Relaxed structures from a DFT study of a vacancy of Sn in free-standing monolayer 1T-SnS2

They can include metastable forms and reference structures, such as a clean host or a free molecule. Learned potentials proposed many of the starting structures, and made any amorphous part.

A slab (S72Sn35, charge +2), relaxed in rev-vdW-DF2:
107
Lattice="22.0974 0 0 -11.0487 19.1369 0 0 0 19" pbc="T T F"
S 20.019 1.2 7.361
S 16.404 1.079 7.685
S 18.316 4.389 7.687
S 12.8 1.067 7.94
S 0.212 4.223 7.889
S 14.659 4.293 7.879
S -1.835 7.478 7.888
S 16.524 7.516 7.941
S 7.495 16.839 7.886
S 3.654 16.985 7.886
S 10.995 4.26 8.027
S 1.89 7.43 8.018
S 12.856 7.484 8.027
S 0.009 10.642 7.998
S 3.699 10.62 8.032
S -3.709 10.675 8.026
S 1.836 13.806 7.997
S 5.558 13.783 8.015
S -0.052 17.01 8.026
S 9.113 1.054 8.112
S 3.725 4.209 8.106
S 7.329 4.216 8.122
S 5.539 7.429 8.059
S 9.196 7.448 8.068
S 7.383 10.622 8.057
S 11.061 10.68 8.121
S 14.691 10.717 8.112
S -1.874 13.839 8.073
S 9.265 13.805 8.105
S -5.566 13.887 8.21
S -3.76 17.012 8.21
S 5.328 0.97 8.374
S 12.871 14.038 8.374
S -7.459 17.064 8.469
S 1.061 0.653 8.682
S 11.012 17.891 8.679
Sn 18.417 0.092 8.89
Sn 20.177 3.138 8.891
Sn 16.555 3.199 9.23
Sn 14.725 0.016 9.329
Sn 18.397 6.374 9.33
Sn 12.887 3.191 9.433
Sn -0.049 6.417 9.386
Sn 14.728 6.38 9.433
Sn 5.466 15.969 9.382
Sn 11.053 0.002 9.511
Sn 11.056 6.374 9.527
Sn -1.853 9.579 9.452
Sn 1.828 9.582 9.501
Sn 5.523 9.568 9.54
Sn 16.573 9.562 9.511
Sn -0.006 12.76 9.507
Sn 3.663 12.76 9.5
Sn 1.825 15.95 9.451
Sn 9.22 3.187 9.579
Sn 1.922 3.463 9.649
Sn 3.718 6.442 9.559
Sn 7.381 6.373 9.57
Sn 9.219 9.556 9.569
Sn 12.898 9.558 9.579
Sn -3.673 12.748 9.589
Sn 7.328 12.693 9.555
Sn 9.007 15.74 9.648
Sn -1.828 15.943 9.589
Sn 5.559 3.167 9.674
Sn -7.346 12.746 9.699
Sn 11.084 12.739 9.673
Sn -3.662 19.124 9.699
Sn -5.475 15.919 9.797
Sn -9.072 15.977 10.158
Sn -7.322 19.005 10.159
S 0.174 1.574 10.288
S 9.767 18.2 10.283
S 18.518 2.064 10.56
S -1.814 5.101 10.677
S 5.722 18.155 10.675
S 14.814 2.123 10.816
S 16.616 5.243 10.816
S -3.646 8.415 10.913
S -0.032 8.474 10.934
S 3.694 14.926 10.932
S 1.937 18.085 10.912
S 11.102 2.125 10.996
S 9.22 5.321 11.047
S 12.927 5.293 10.951
S 3.664 8.53 11.03
S 7.352 8.513 11.04
S 11.05 8.49 11.046
S 14.758 8.458 10.996
S -1.813 11.654 11.003
S 1.839 11.695 10.992
S 5.493 11.698 11.028
S 0.05 14.878 11.003
S 7.396 2.143 11.148
S 5.498 5.343 11.074
S 1.762 5.431 11.076
S -5.472 11.614 11.082
S 9.169 11.703 11.073
S 12.889 11.66 11.148
S -3.596 14.833 11.148
S 7.225 14.893 11.074
S -1.745 18.067 11.082
S 3.561 2.234 11.176
S 10.892 14.938 11.174
S -7.234 14.738 11.356
S -5.331 18.031 11.357
S -8.995 17.951 11.639

A slab (S72Sn35, charge +1, net moment 1 μB), relaxed in rev-vdW-DF2:
107
Lattice="22.0974 0 0 -11.0487 19.1369 0 0 0 19" pbc="T T F"
S 2.052 1.185 7.38
S 5.648 1.061 7.719
S 3.743 4.359 7.72
S -7.456 16.844 7.849
S 9.277 1.057 7.944
S -0.191 4.257 7.854
S 7.404 4.273 7.885
S 1.833 7.482 7.892
S 5.554 7.503 7.942
S -3.65 16.983 7.891
S 11.078 4.248 8.007
S 18.324 4.249 8.023
S 12.887 7.438 8.025
S 16.551 7.439 8.011
S -1.884 7.452 7.977
S 9.219 7.467 8.004
S -3.69 10.626 8
S 14.719 10.611 8.008
S 0.003 10.652 7.988
S 3.71 10.68 8.019
S 12.843 13.742 8.015
S -5.535 13.779 7.972
S -1.821 13.813 7.987
S 0.056 17.009 8.021
S 12.98 1.051 8.092
S 14.747 4.218 8.082
S 7.4 10.714 8.086
S 11.027 10.66 8.076
S 1.885 13.846 8.063
S 5.578 13.899 8.175
S 3.777 17.019 8.178
S 16.776 1 8.314
S 9.254 14.028 8.308
S 7.505 17.091 8.411
S 20.811 0.943 8.694
S 11.223 17.55 8.69
Sn 3.614 0.057 8.934
Sn 1.857 3.1 8.936
Sn 5.504 3.177 9.248
Sn 7.347 0.004 9.341
Sn 3.677 6.359 9.341
Sn 9.191 3.181 9.426
Sn 0.029 6.402 9.371
Sn 7.351 6.368 9.424
Sn 1.854 9.58 9.45
Sn -5.49 15.96 9.367
Sn -1.824 15.952 9.45
Sn 11.049 -0.001 9.501
Sn 12.872 3.183 9.55
Sn -1.959 3.391 9.502
Sn -3.715 6.433 9.5
Sn 11.031 6.368 9.496
Sn 14.712 6.373 9.522
Sn -5.525 9.567 9.496
Sn -1.828 9.582 9.473
Sn 5.524 9.568 9.497
Sn 9.194 9.555 9.544
Sn 12.876 9.553 9.519
Sn -7.334 12.702 9.494
Sn -3.663 12.761 9.471
Sn 0.018 12.767 9.499
Sn -9.091 15.744 9.494
Sn 16.538 3.175 9.632
Sn 11.019 12.733 9.624
Sn 3.698 12.767 9.572
Sn 1.858 15.954 9.574
Sn 7.371 12.776 9.656
Sn 3.702 19.131 9.662
Sn 5.545 15.958 9.753
Sn 9.19 16.034 10.067
Sn 7.433 19.077 10.071
S -0.159 1.595 10.327
S -9.747 18.2 10.323
S 3.547 2.046 10.593
S 1.794 5.11 10.69
S -5.726 18.134 10.688
S 7.272 2.117 10.824
S 5.47 5.238 10.823
S 9.163 5.29 10.934
S 3.648 8.422 10.909
S 0.02 8.476 10.917
S -3.699 14.915 10.915
S -1.931 18.083 10.91
S 10.992 2.126 10.979
S 12.87 5.324 11.009
S -1.796 5.394 10.98
S 16.584 5.358 11.023
S -3.672 8.525 10.984
S 7.339 8.456 10.976
S 11.046 8.484 11.005
S 14.738 8.51 10.992
S -5.503 11.695 10.981
S -1.84 11.696 10.968
S 1.828 11.667 10.991
S 12.932 11.682 11.016
S -7.276 14.883 10.973
S -0.03 14.885 10.991
S 14.699 2.153 11.109
S 5.494 11.631 11.054
S 9.215 11.652 11.103
S 3.644 14.86 11.114
S 11.241 14.878 11.144
S 1.772 18.077 11.058
S 18.506 2.293 11.151
S 7.306 14.775 11.28
S 5.401 18.074 11.283
S 9.002 17.952 11.62

A slab (S72Sn35), relaxed in rev-vdW-DF2:
107
Lattice="22.0974 0 0 -11.0487 19.1369 0 0 0 19" pbc="T T F"
S 2.019 1.163 7.401
S 5.615 1.038 7.742
S 3.709 4.339 7.741
S -0.192 4.313 7.829
S -7.407 16.811 7.831
S 7.379 4.257 7.898
S 1.837 7.497 7.894
S 5.544 7.494 7.95
S -3.636 16.976 7.897
S 9.264 1.05 7.952
S 11.062 4.243 8.016
S 18.3 4.289 8.028
S 12.878 7.432 8.04
S 16.539 7.449 8.018
S -1.888 7.475 7.967
S 9.208 7.454 8.015
S -3.684 10.629 7.996
S 14.723 10.596 8.018
S 0.015 10.663 7.982
S 3.72 10.688 8.019
S 12.867 13.7 8.029
S -5.517 13.761 7.968
S -1.805 13.815 7.984
S 0.068 17.011 8.022
S 12.975 1.052 8.092
S 14.734 4.224 8.091
S 11.028 10.644 8.09
S 7.401 10.707 8.09
S 1.902 13.855 8.059
S 5.596 13.907 8.169
S 3.795 17.027 8.17
S 16.77 1.021 8.298
S 9.272 14.009 8.297
S 7.534 17.106 8.399
S 20.7 1.057 8.66
S 11.269 17.394 8.661
Sn 3.562 0.006 8.96
Sn 1.788 3.078 8.959
Sn 5.461 3.151 9.259
Sn 3.658 6.345 9.348
Sn 9.17 3.17 9.432
Sn 0.018 6.403 9.36
Sn 7.333 6.353 9.431
Sn 1.86 9.585 9.447
Sn -5.493 15.948 9.362
Sn -1.816 15.952 9.45
Sn -3.723 19.129 9.351
Sn 11.05 -0.002 9.502
Sn -1.963 3.4 9.499
Sn -3.718 6.44 9.499
Sn 11.02 6.36 9.508
Sn 14.708 6.374 9.536
Sn 12.876 9.547 9.535
Sn -5.523 9.567 9.499
Sn -1.825 9.586 9.464
Sn 5.525 9.567 9.499
Sn -7.328 12.693 9.5
Sn -3.658 12.76 9.465
Sn 0.031 12.773 9.492
Sn -9.084 15.733 9.501
Sn 12.867 3.182 9.553
Sn 16.544 3.186 9.639
Sn 9.191 9.549 9.551
Sn 11.033 12.731 9.638
Sn 3.718 12.781 9.568
Sn 1.881 15.963 9.57
Sn 14.774 0.005 9.653
Sn 7.393 12.789 9.651
Sn 5.59 15.983 9.741
Sn 9.262 16.056 10.039
Sn 7.489 19.127 10.039
S -0.217 1.739 10.337
S -9.649 18.075 10.339
S 3.516 2.028 10.599
S 1.779 5.124 10.702
S -5.72 18.112 10.704
S 7.256 2.108 10.831
S 5.455 5.227 10.83
S 9.148 5.28 10.941
S 3.65 8.427 10.909
S 0.024 8.489 10.908
S -3.683 14.909 10.91
S -1.924 18.081 10.912
S 10.983 2.123 10.981
S 12.856 5.319 11.017
S -1.816 5.433 10.969
S 16.568 5.374 11.032
S 7.332 8.447 10.978
S -3.672 8.537 10.98
S 11.036 8.471 11.016
S 14.735 8.505 11.004
S 5.507 11.639 11.049
S -5.489 11.684 10.981
S -1.827 11.7 10.96
S 1.843 11.679 10.983
S 12.939 11.658 11.032
S -7.25 14.843 10.971
S -0.011 14.889 10.985
S 14.688 2.158 11.105
S 9.214 11.637 11.104
S 3.673 14.875 11.102
S 1.787 18.083 11.051
S 18.458 2.322 11.17
S 11.241 14.82 11.17
S 7.343 14.794 11.259
S 5.438 18.095 11.259
S 9.03 17.97 11.599

A slab (S72Sn35, charge -1, net moment 1 μB), relaxed in rev-vdW-DF2:
107
Lattice="22.0974 0 0 -11.0487 19.1369 0 0 0 19" pbc="T T F"
S 20.062 1.242 7.506
S 16.475 1.055 7.776
S 18.383 4.339 7.832
S 0.099 4.288 7.859
S 14.701 4.273 7.919
S -1.835 7.484 7.933
S 7.426 16.873 7.869
S 3.656 16.984 7.914
S 12.843 1.055 7.954
S 11.023 4.251 8.009
S 5.529 7.431 8.024
S 9.202 7.441 8.034
S 1.865 7.457 7.979
S 12.877 7.466 8.019
S 16.542 7.503 7.973
S -0.004 10.65 7.998
S 3.687 10.627 8.005
S 7.371 10.616 8.022
S -3.703 10.671 8.029
S 1.828 13.811 7.993
S 5.532 13.785 7.983
S 9.244 13.767 8.032
S -0.035 17.004 8.014
S 9.163 1.048 8.063
S 3.711 4.228 8.054
S 7.347 4.227 8.069
S 11.06 10.658 8.079
S 14.697 10.709 8.085
S -1.871 13.834 8.055
S -5.558 13.873 8.148
S -3.742 17 8.126
S 1.871 0.987 8.214
S 5.442 1.014 8.199
S 12.837 14.002 8.26
S -7.461 17.01 8.302
S 10.88 17.545 8.654
Sn 18.527 0.065 9.023
Sn -1.781 3.087 9.164
Sn 16.614 3.177 9.303
Sn 14.771 0.008 9.369
Sn 12.904 3.181 9.437
Sn -0.011 6.342 9.403
Sn -3.671 6.358 9.394
Sn 5.512 15.968 9.388
Sn 11.055 0.002 9.491
Sn 1.814 3.142 9.5
Sn 9.201 3.18 9.531
Sn 3.668 6.355 9.5
Sn 7.358 6.36 9.523
Sn 11.053 6.368 9.501
Sn 14.747 6.368 9.451
Sn 5.512 9.547 9.5
Sn -5.526 9.575 9.509
Sn -1.847 9.559 9.469
Sn 1.829 9.553 9.477
Sn 9.21 9.557 9.524
Sn 12.896 9.565 9.545
Sn 7.346 12.724 9.501
Sn -0.012 12.757 9.499
Sn 3.671 12.755 9.476
Sn 9.135 15.825 9.503
Sn -1.859 15.955 9.549
Sn 1.835 15.95 9.455
Sn 7.341 0 9.605
Sn 5.497 3.162 9.597
Sn -7.379 12.797 9.631
Sn -3.698 12.766 9.563
Sn 11.072 12.758 9.613
Sn -5.557 15.977 9.697
Sn 3.564 0.002 9.835
Sn -9.209 16.078 9.976
S 9.756 18.193 10.347
S 18.462 2.043 10.698
S 5.707 18.119 10.74
S -0.081 2.114 10.785
S -1.844 5.22 10.8
S 14.793 2.123 10.852
S 1.806 5.328 10.945
S 12.915 5.297 10.945
S 16.592 5.26 10.874
S -3.674 8.46 10.936
S -0.013 8.476 10.931
S 3.699 14.907 10.922
S 1.925 18.083 10.916
S 11.092 2.129 10.971
S 5.524 5.344 11.02
S 9.224 5.322 11.002
S 3.67 8.504 10.976
S 7.359 8.507 10.995
S 11.046 8.488 11.008
S 14.743 8.472 10.986
S -5.508 11.65 11.047
S -1.831 11.672 10.991
S 1.843 11.69 10.966
S 5.507 11.691 10.979
S 9.171 11.684 11.018
S 0.026 14.885 10.981
S 7.298 14.888 10.971
S -1.774 18.078 11.027
S 3.664 2.23 11.141
S 7.398 2.153 11.066
S 12.881 11.658 11.087
S -3.651 14.868 11.081
S 10.899 14.867 11.133
S -7.325 14.797 11.224
S -5.434 18.09 11.167
S -8.954 17.997 11.494

A slab (S72Sn35, charge -2), relaxed in rev-vdW-DF2:
107
Lattice="22.0974 0 0 -11.0487 19.1369 0 0 0 19" pbc="T T F"
S 20.083 1.26 7.594
S 16.495 1.053 7.817
S 0.059 4.284 7.89
S 14.713 4.265 7.944
S 18.406 4.316 7.895
S -1.828 7.486 7.942
S 7.404 16.875 7.881
S 3.656 16.988 7.927
S 2.012 1.062 8.041
S 12.863 1.055 7.97
S 11.034 4.249 8.018
S 5.531 7.435 8.026
S 9.204 7.438 8.038
S 1.851 7.458 7.981
S 12.881 7.459 8.024
S 16.543 7.499 7.98
S 3.683 10.626 8.001
S 7.366 10.609 8.023
S -3.701 10.674 8.016
S -0.004 10.653 7.994
S 9.228 13.748 8.027
S -1.865 13.835 8.039
S 1.828 13.814 7.989
S 5.525 13.782 7.983
S -0.025 17.008 8.013
S 5.52 1.018 8.147
S 9.201 1.052 8.059
S 3.698 4.241 8.057
S 7.359 4.232 8.061
S 11.055 10.648 8.074
S 14.694 10.705 8.07
S -5.556 13.869 8.117
S -3.725 16.998 8.095
S 12.825 13.987 8.227
S -7.465 16.98 8.227
S 10.843 17.506 8.634
Sn 18.548 0.06 9.077
Sn -1.743 3.074 9.307
Sn 16.634 3.177 9.346
Sn 14.783 0.009 9.393
Sn -0.005 6.319 9.434
Sn -3.663 6.364 9.411
Sn 5.513 15.964 9.397
Sn 11.062 0.007 9.497
Sn 1.759 3.048 9.5
Sn 9.197 3.178 9.532
Sn 12.911 3.181 9.453
Sn 3.654 6.33 9.499
Sn 7.348 6.351 9.523
Sn 11.053 6.365 9.506
Sn 14.754 6.366 9.464
Sn 1.826 9.54 9.474
Sn 5.505 9.536 9.499
Sn -5.526 9.583 9.499
Sn -1.846 9.554 9.464
Sn 9.206 9.55 9.525
Sn 12.896 9.565 9.539
Sn 3.668 12.748 9.472
Sn 7.341 12.716 9.499
Sn -3.702 12.772 9.542
Sn -0.014 12.755 9.491
Sn 9.131 15.816 9.5
Sn -1.864 15.96 9.532
Sn 1.835 15.951 9.457
Sn 7.342 0.01 9.586
Sn 5.475 3.155 9.564
Sn -7.384 12.807 9.604
Sn 11.068 12.757 9.602
Sn 3.533 0.027 9.692
Sn -5.566 15.994 9.65
Sn -9.222 16.092 9.923
S 9.735 18.143 10.371
S 18.437 2.027 10.772
S 5.699 18.101 10.771
S 14.788 2.123 10.879
S -1.88 5.29 10.851
S 1.823 5.324 10.942
S 16.582 5.274 10.901
S -3.69 8.495 10.938
S -0.015 8.49 10.936
S 3.693 14.898 10.923
S 1.924 18.079 10.926
S 11.094 2.132 10.98
S -0.087 2.272 10.957
S 5.533 5.332 11.017
S 9.228 5.324 11.003
S 12.914 5.303 10.956
S 3.673 8.507 10.972
S 7.36 8.503 10.997
S 11.049 8.49 11.007
S 14.742 8.482 10.983
S -5.518 11.668 11.026
S -1.838 11.68 10.978
S 1.839 11.69 10.96
S 5.504 11.684 10.975
S 9.172 11.675 11.015
S 0.019 14.885 10.972
S 7.292 14.866 10.973
S -1.777 18.076 11.016
S 3.68 2.193 11.109
S 7.397 2.16 11.055
S 12.884 11.66 11.07
S 10.912 14.849 11.119
S -3.663 14.875 11.052
S -5.465 18.098 11.103
S -7.335 14.811 11.181
S -8.951 18.023 11.406
